Relaxed structures: NaHSe

In NaHSe, one Se atom in 16 was replaced by P or As. All runs used one cell of 48 atoms, in which the atoms and the lattice relaxed.

NaHSe (Ama2), relaxed in HSE06:
{"group": "Ama2", "cell": {"a": 7.588, "b": 6.536, "c": 6.197}, "sites": [["H", "4b", 0.25, 0.4102, 0.9293], ["Na", "4a", 0, 0, 0.995], ["Se", "4b", 0.25, 0.2582, 0.7547]]}

NaHSe (Ama2), relaxed in r2SCAN+rVV10:
{"group": "Ama2", "cell": {"a": 7.535, "b": 6.495, "c": 5.981}, "sites": [["H", "4b", 0.25, 0.0894, 0.4355], ["Na", "4a", 0, 0, 0.9912], ["Se", "4b", 0.25, 0.2403, 0.2523]]}

P substituting for Se in NaHSe (Ama2), 1 in 16, spin-polarized, relaxed in HSE06:
48
Lattice="-7.5255 6.4428 -6.2866 7.5255 6.4428 -6.2866 7.5255 -6.5181 -6.364" pbc="T T T"
Se 5.699 4.827 -17.323
H 5.719 5.864 -16.282
Na 7.536 3.147 -15.762
Na 11.278 3.147 -15.762
Se 5.594 1.596 -14.167
Se 1.881 4.755 -14.16
Se 9.407 4.668 -14.069
H 1.881 10.119 -13.162
H 5.568 2.599 -13.095
H 1.881 3.732 -13.105
H 9.407 3.65 -13.01
Na 7.492 -0.05 -12.645
Na 11.322 -0.05 -12.645
Na 3.757 6.448 -12.642
Se 5.589 -1.616 -11.036
P 1.881 1.412 -10.962
Se 9.407 1.47 -11.013
Se -1.836 4.853 -10.998
Se 5.599 4.853 -10.998
Se 1.881 8.009 -10.972
H 5.569 -0.579 -9.996
H 1.881 0.429 -9.926
H 9.407 0.457 -9.95
H -1.858 5.854 -9.923
H 5.62 5.854 -9.923
H 1.881 6.958 -9.946
Na 7.53 -3.249 -9.532
Na 11.284 -3.249 -9.532
Na 7.492 3.142 -9.544
Na 11.322 3.142 -9.544
Na 0.082 3.244 -9.44
Na 3.681 3.244 -9.44
Se 5.694 -4.847 -7.88
Se -1.835 1.63 -7.875
Se 5.598 1.63 -7.875
Se 9.407 4.683 -7.945
Se 1.881 4.834 -7.78
H 5.72 -3.844 -6.808
H -1.847 2.665 -6.832
H 5.609 2.665 -6.832
H 1.881 3.805 -6.732
Na 7.532 0.005 -6.356
Na -3.841 6.367 -6.395
Na 7.604 6.367 -6.395
Na 0.01 -0.043 -6.316
Na 3.752 -0.043 -6.316
Se 1.881 1.573 -4.691
H 1.881 0.582 -3.606

P substituting for Se in NaHSe (Ama2), 1 in 16, spin-polarized, relaxed in PBEsol:
48
Lattice="-7.5527 6.3089 -6.1498 7.5527 6.3089 -6.1498 7.5527 -6.3984 -6.2418" pbc="T T T"
Se 5.734 4.726 -16.963
H 5.741 5.773 -15.912
Na 7.567 3.065 -15.433
Na 11.315 3.065 -15.433
Se 5.605 1.545 -13.891
Se 1.888 4.656 -13.877
Se 9.441 4.535 -13.757
H 1.888 9.873 -12.863
H 5.594 2.558 -12.807
H 1.888 3.616 -12.817
H 9.441 3.504 -12.689
Na 7.512 -0.06 -12.389
Na 11.37 -0.06 -12.389
Na 3.77 6.316 -12.387
Se 5.595 -1.583 -10.813
Se 9.441 1.424 -10.798
Se -1.836 4.743 -10.778
Se 5.612 4.743 -10.778
Se 1.888 7.854 -10.758
P 1.888 1.369 -10.745
H 5.588 -0.536 -9.762
H 1.888 0.371 -9.7
H 9.441 0.399 -9.724
H -1.865 5.748 -9.688
H 5.641 5.748 -9.688
H 1.888 6.778 -9.735
Na 7.559 -3.181 -9.354
Na 11.323 -3.181 -9.354
Na 7.514 3.059 -9.36
Na 11.368 3.059 -9.36
Na 0.095 3.171 -9.255
Na 3.682 3.171 -9.255
Se 9.441 4.574 -7.8
Se 5.724 -4.763 -7.741
Se -1.827 1.571 -7.74
Se 5.604 1.571 -7.741
Se 1.888 4.741 -7.617
H 5.735 -3.751 -6.657
H -1.842 2.621 -6.691
H 5.619 2.621 -6.691
H 1.888 3.695 -6.564
Na -3.868 6.239 -6.264
Na 0.016 -0.057 -6.186
Na 3.761 -0.057 -6.186
Na 7.559 0.007 -6.238
Se 1.888 1.547 -4.606
H 1.888 0.557 -3.499
Na 0.091 -0.07 -0.114

P substituting for Se in NaHSe (Ama2), 1 in 16, spin-polarized, relaxed in r2SCAN:
48
Lattice="-7.4876 6.4048 -6.232 7.4876 6.4048 -6.232 7.4876 -6.4797 -6.3088" pbc="T T T"
Se 5.675 4.799 -17.176
H 5.693 5.836 -16.136
Na 7.499 3.127 -15.621
Na 11.22 3.127 -15.621
Se 5.561 1.587 -14.047
Se 1.872 4.733 -14.043
Se 9.359 4.632 -13.938
H 1.872 10.055 -13.052
H 5.536 2.59 -12.975
H 1.872 3.71 -12.989
H 9.359 3.615 -12.878
Na 7.451 -0.048 -12.535
Na 11.268 -0.048 -12.535
Na 3.737 6.416 -12.536
Se 5.556 -1.606 -10.944
P 1.872 1.394 -10.863
Se 9.359 1.455 -10.917
Se -1.822 4.824 -10.907
Se 5.566 4.824 -10.907
Se 1.872 7.968 -10.883
H 5.538 -0.569 -9.904
H 9.359 0.443 -9.853
H 1.872 6.911 -9.863
H 1.872 0.409 -9.829
H -1.845 5.82 -9.828
H 5.588 5.82 -9.828
Na 7.493 -3.224 -9.454
Na 11.226 -3.224 -9.454
Na 7.451 3.12 -9.468
Na 11.268 3.12 -9.468
Na 0.084 3.224 -9.362
Na 3.66 3.224 -9.362
Se 9.359 4.656 -7.891
Se 5.671 -4.818 -7.815
Se -1.822 1.617 -7.814
Se 5.565 1.617 -7.814
Se 1.872 4.813 -7.717
H -1.831 2.654 -6.774
H 5.575 2.654 -6.774
H 5.695 -3.815 -6.743
H 1.872 3.784 -6.669
Na 0.011 -0.045 -6.258
Na 3.732 -0.045 -6.258
Na 7.494 0.012 -6.304
Na -3.825 6.328 -6.341
Na 7.568 6.328 -6.341
Se 1.872 1.568 -4.655
H 1.872 0.584 -3.564

As substituting for Se in NaHSe (Ama2), 1 in 16, spin-polarized, relaxed in HSE06:
48
Lattice="-7.535 6.5001 -6.224 7.535 6.5001 -6.224 7.535 -6.6048 -6.3299" pbc="T T T"
Se 5.698 4.82 -17.186
H 5.75 5.855 -16.146
Na 7.55 3.146 -15.632
Na 11.288 3.146 -15.632
Se 5.606 1.57 -14.06
Se 1.884 4.787 -14.051
Se 9.419 4.687 -13.949
H 1.884 10.187 -13.055
H 5.55 2.547 -12.964
H 1.884 3.791 -12.97
H 9.419 3.687 -12.873
Na 7.502 -0.075 -12.535
Na 11.335 -0.075 -12.535
Na 3.758 6.499 -12.541
Se 5.604 -1.68 -10.962
As 1.884 1.449 -10.93
Se 9.419 1.463 -10.933
Se -1.846 4.905 -10.909
Se 5.613 4.905 -10.909
Se 1.884 8.075 -10.871
H 5.552 -0.645 -9.922
H 1.884 0.42 -9.799
H 9.419 0.474 -9.848
H -1.89 5.901 -9.831
H 5.657 5.901 -9.831
H 1.884 7.032 -9.837
Na 7.545 -3.315 -9.461
Na 11.292 -3.315 -9.461
Na 7.5 3.151 -9.496
Na 11.338 3.151 -9.496
Na 0.062 3.315 -9.329
Na 3.706 3.315 -9.329
Se 9.419 4.69 -7.904
Se 5.697 -4.93 -7.836
Se -1.843 1.638 -7.822
Se 5.611 1.638 -7.822
Se 1.884 4.886 -7.686
H -1.877 2.65 -6.758
H 5.645 2.65 -6.758
H 5.753 -3.954 -6.741
H 1.884 3.864 -6.631
Na -3.823 6.363 -6.382
Na 7.59 6.363 -6.382
Na 0.017 -0.046 -6.287
Na 3.75 -0.046 -6.287
Na 7.545 -0.001 -6.317
Se 1.884 1.581 -4.656
H 1.884 0.593 -3.568

As substituting for Se in NaHSe (Ama2), 1 in 16, spin-polarized, relaxed in PBEsol:
48
Lattice="-7.5602 6.3602 -6.0908 7.5602 6.3602 -6.0908 7.5602 -6.4785 -6.2111" pbc="T T T"
Se 5.737 4.712 -16.839
H 5.782 5.761 -15.791
Na 7.579 3.06 -15.304
Na 11.322 3.06 -15.304
Se 5.608 1.523 -13.788
Se 1.89 4.693 -13.785
Se 9.45 4.552 -13.64
H 1.89 9.924 -12.773
H 5.552 2.511 -12.684
H 1.89 3.682 -12.697
H 9.45 3.536 -12.557
Na 7.517 -0.082 -12.285
Na 11.383 -0.082 -12.285
Na 3.768 6.371 -12.295
Se 5.604 -1.648 -10.748
As 1.89 1.399 -10.732
Se 9.45 1.411 -10.719
Se -1.836 4.787 -10.697
Se 5.616 4.787 -10.697
Se 1.89 7.913 -10.658
H 5.558 -0.599 -9.701
H 1.89 0.363 -9.588
H 9.45 0.411 -9.622
H -1.884 5.786 -9.601
H 5.664 5.786 -9.601
H 1.89 6.837 -9.637
Na 7.573 -3.241 -9.294
Na 11.327 -3.241 -9.294
Na 7.514 3.062 -9.319
Na 11.386 3.062 -9.319
Na 0.078 3.232 -9.149
Na 3.702 3.232 -9.149
Se 9.45 4.571 -7.771
Se 5.732 -4.837 -7.698
Se -1.83 1.582 -7.686
Se 5.61 1.582 -7.686
Se 1.89 4.789 -7.527
H 5.789 -3.849 -6.593
H -1.86 2.612 -6.619
H 5.641 2.612 -6.619
H 1.89 3.757 -6.46
Na -3.849 6.221 -6.262
Na 7.629 6.221 -6.262
Na 7.573 0.011 -6.204
Na 0.021 -0.063 -6.15
Na 3.759 -0.063 -6.15
Se 1.89 1.55 -4.569
H 1.89 0.574 -3.451

As substituting for Se in NaHSe (Ama2), 1 in 16, spin-polarized, relaxed in r2SCAN:
48
Lattice="-7.498 6.4754 -6.1542 7.498 6.4754 -6.1542 7.498 -6.5765 -6.2555" pbc="T T T"
Se 5.676 4.803 -16.995
H 5.728 5.837 -15.953
Na 7.513 3.135 -15.448
Na 11.232 3.135 -15.448
Se 5.572 1.569 -13.9
Se 1.874 4.777 -13.899
Se 9.372 4.663 -13.779
H 1.874 10.148 -12.913
H 5.515 2.543 -12.802
H 1.874 3.785 -12.814
H 9.372 3.667 -12.699
Na 7.462 -0.073 -12.393
Na 11.283 -0.073 -12.393
Na 3.737 6.484 -12.405
Se 5.571 -1.672 -10.841
As 1.874 1.439 -10.812
Se 9.372 1.452 -10.811
Se -1.831 4.888 -10.792
Se 5.58 4.888 -10.792
Se 1.874 8.051 -10.754
H 5.519 -0.638 -9.799
H 1.874 0.422 -9.674
H 9.372 0.47 -9.719
H -1.875 5.874 -9.704
H 5.624 5.874 -9.704
H 1.874 7.004 -9.725
Na 7.509 -3.295 -9.356
Na 11.236 -3.295 -9.356
Na 7.46 3.138 -9.4
Na 11.285 3.138 -9.4
Na 0.064 3.298 -9.232
Na 3.685 3.298 -9.232
Se 9.372 4.673 -7.834
Se 5.675 -4.906 -7.745
Se -1.831 1.63 -7.745
Se 5.58 1.63 -7.745
Se 1.874 4.871 -7.606
H -1.861 2.643 -6.682
H 5.61 2.643 -6.682
H 5.732 -3.932 -6.648
H 1.874 3.856 -6.545
Na 7.509 0.008 -6.251
Na -3.807 6.336 -6.314
Na 7.556 6.336 -6.314
Na 0.017 -0.045 -6.214
Na 3.732 -0.045 -6.214
Se 1.874 1.58 -4.61
H 1.874 0.603 -3.513
